Relaxed structures: Fm-3m LiBr(100) on Fm-3m LiF(100)

1 cell of LiBr(100) on 2 of LiF(100), with [01-1] along [001]; the film is strained by +3.1% and +3.1% in the plane and −1.7% along its normal. The learned potential PET-MAD placed the film on the substrate, for up to three pairs of terminations. DFT then relaxed up to 6 Å on each side of the interface, with the rest of the substrate held and the rest of the film rigid, and the same atoms of each slab alone.

The interface (7 Br, 18 F and 25 Li atoms), relaxed in r2SCAN+rVV10:
50
Lattice="2.8046 2.8046 0 -2.8046 2.8046 0 0 0 48" pbc="T T F"
F -1.398 1.402 6.639
F -1.398 4.207 6.639
Li -2.803 2.803 6.721
Li 0.001 2.803 6.721
Li -1.398 1.404 8.655
F -2.802 2.804 8.665
F 0.003 2.804 8.665
Li -1.398 4.209 8.655
Li 0 0 10.654
F -1.402 1.402 10.654
F 1.402 1.402 10.654
Li 0 2.805 10.654
F 0 0 12.637
Li -1.402 1.402 12.637
Li 1.402 1.402 12.637
F 0 2.805 12.637
Li 0 0 14.621
F -1.402 1.402 14.621
F 1.402 1.402 14.621
Li 0 2.805 14.621
F 0 0 16.604
Li -1.402 1.402 16.604
Li 1.402 1.402 16.604
F 0 2.805 16.604
F -1.403 1.402 18.588
F 1.402 1.402 18.594
Li -0.001 2.804 18.593
Li 2.803 2.804 18.594
F 0 2.804 20.588
F 2.804 2.804 20.588
Li -1.403 4.205 20.568
Li 1.401 4.206 20.584
F 1.401 4.207 22.444
Li -0.001 2.804 22.619
Li 2.802 2.804 22.619
F -1.403 4.204 22.896
Li -1.405 4.2 25.365
Br 1.408 4.178 25.418
Br -1.397 4.177 28.051
Li 1.4 4.186 28.069
Li -1.399 4.178 30.717
Br 1.406 4.178 30.717
Br -1.399 4.178 33.39
Li 1.406 4.178 33.39
Li -1.399 4.178 36.064
Br 1.406 4.178 36.064
Br -1.4 4.175 38.698
Li -1.384 1.383 38.777
Li -1.397 4.183 41.233
Br 1.408 4.177 41.447

The strained slab of Fm-3m LiBr(100) alone (7 Br and 7 Li atoms), relaxed in r2SCAN+rVV10:
14
Lattice="2.8046 2.8046 0 -2.8046 2.8046 0 0 0 30.24" pbc="T T F"
Br 1.408 4.173 7.063
Li -1.399 4.175 7.278
Li 1.408 4.175 9.734
Br -1.396 4.173 9.813
Li -1.398 4.174 12.446
Br 1.407 4.174 12.446
Br -1.398 4.174 15.12
Li 1.407 4.174 15.12
Li -1.398 4.174 17.793
Br 1.407 4.174 17.793
Br -1.399 4.172 20.427
Li 1.422 4.184 20.506
Li -1.396 4.179 22.962
Br 1.409 4.173 23.177
